Relaxed structures: In0.6875Ga0.3125As/In0.25Ga0.75As0.625Sb0.375 on In0.625Al0.375As(001)

Each layer is strained to the substrate's lattice, and an alloy is one quasirandom cell.

Bulk In0.25Ga0.75As0.625Sb0.375, strained in its (001) plane (10 As, 12 Ga, 4 In and 6 Sb atoms), relaxed in r2SCAN+rVV10:
32
Lattice="8.3835 0 0 0 8.3835 0 0 0 11.8624" pbc="T T T"
Ga 0.034 4.08 0.605
Ga 4.141 4.089 0.58
Ga 0.143 0.093 0.74
In 4.045 0.094 0.736
Sb 6.28 4.15 2.065
Sb 6.374 0.028 2.201
Sb 2.078 4.161 2.234
As 2.002 0.032 2.376
Ga 2.052 2.036 3.809
Ga 2.052 6.351 3.772
In 6.311 2.139 3.93
In 6.315 6.237 3.872
As 4.051 2.162 5.245
As 4.058 6.218 5.238
As 0.127 2.084 5.348
As 0.124 6.305 5.346
Ga 4.045 4.177 6.648
In 4.164 0.01 6.738
Ga 0.139 4.18 6.657
Ga 0.053 0.022 6.752
As 2.081 4.161 8.137
Sb 6.299 4.18 8.081
As 2.012 0.025 8.225
As 6.39 0.046 8.171
Ga 2.063 6.263 9.44
Ga 6.337 6.387 9.53
Ga 2.072 2.111 9.589
Ga 6.332 2.034 9.67
As 4.159 2.133 10.953
Sb 4.159 6.248 10.963
As 0.056 2.061 11.066
Sb 0.054 6.306 11.081

A superlattice of the two layers (39 As, 23 Ga, 25 In and 9 Sb atoms), relaxed in r2SCAN:
96
Lattice="8.3835 0 0 0 8.3835 0 0 0 35.7261" pbc="T T T"
In 0.076 4.206 0.718
In 4.107 4.203 0.661
Ga 4.121 8.37 0.721
In 0.037 8.371 0.771
As 6.153 0.006 2.13
As 6.268 4.184 2.131
As 2.11 4.2 2.312
As 2.206 8.373 2.258
In 6.234 2.109 3.723
In 6.235 6.275 3.682
In 2.137 2.091 3.822
In 2.14 6.292 3.839
As 8.329 6.296 5.237
As 8.352 2.089 5.269
As 4.215 2.205 5.401
As 4.244 6.186 5.37
Ga 4.22 4.215 6.832
In 8.346 4.21 6.812
In 4.223 8.372 6.806
In 8.339 8.367 6.805
As 2.197 4.288 8.233
As 6.178 4.19 8.335
As 2.094 8.291 8.291
As 6.277 0.006 8.396
In 2.134 2.106 9.705
Ga 6.239 2.098 9.711
Ga 2.139 6.286 9.686
Ga 6.249 6.288 9.696
As 8.381 6.268 10.964
As 8.275 2.116 11.056
As 4.201 6.365 11.108
As 4.292 2.014 11.2
In 8.352 8.359 12.546
In 4.243 4.214 12.636
In 8.334 4.219 12.574
Ga 4.227 8.358 12.583
As 2.188 8.382 13.965
As 2.071 4.189 14.064
As 6.199 8.355 14.066
As 6.319 4.211 14.213
In 2.099 2.071 15.565
In 2.095 6.308 15.559
In 6.296 2.048 15.68
In 6.296 6.331 15.727
As 0.061 2.033 17.212
As 4.145 2.159 17.171
As 4.129 6.22 17.176
As 0.073 6.345 17.22
Ga 0.058 4.189 18.471
Ga 4.119 4.19 18.545
Ga 0.134 8.38 18.661
In 4.061 8.381 18.657
Sb 6.305 4.203 19.946
Sb 6.379 8.372 20.122
Sb 2.054 4.194 20.16
As 2.005 8.376 20.275
Ga 2.047 2.025 21.672
Ga 2.047 6.355 21.703
In 6.319 2.156 21.77
In 6.322 6.227 21.811
As 4.058 2.163 23.094
As 4.058 6.219 23.145
As 0.123 2.078 23.208
As 0.127 6.306 23.262
Ga 0.141 4.166 24.525
Ga 4.047 4.166 24.514
Ga 0.052 0.03 24.628
In 4.168 0.025 24.612
Sb 6.301 4.172 25.935
As 6.396 0.049 26.041
As 2.084 4.152 25.989
As 2.01 0.031 26.094
Ga 2.062 6.251 27.285
Ga 2.072 2.122 27.44
Ga 6.346 6.378 27.378
Ga 6.341 2.04 27.522
As 4.163 2.136 28.776
Sb 4.163 6.239 28.789
As 0.062 2.086 28.916
Sb 0.059 6.278 28.933
Ga 4.155 4.081 30.256
Ga 0.161 0.094 30.39
In 4.04 0.094 30.398
Ga 0.036 4.074 30.372
Sb 6.385 0.04 31.812
Sb 6.246 4.135 31.798
Sb 2.135 4.157 31.945
As 2.004 0.041 32.025
Ga 2.089 6.382 33.427
Ga 2.091 2.011 33.493
In 6.273 6.293 33.51
In 6.27 2.075 33.615
As 0.124 2.085 34.949
As 0.114 6.3 34.893
As 4.061 6.409 34.936
As 4.048 1.971 34.994
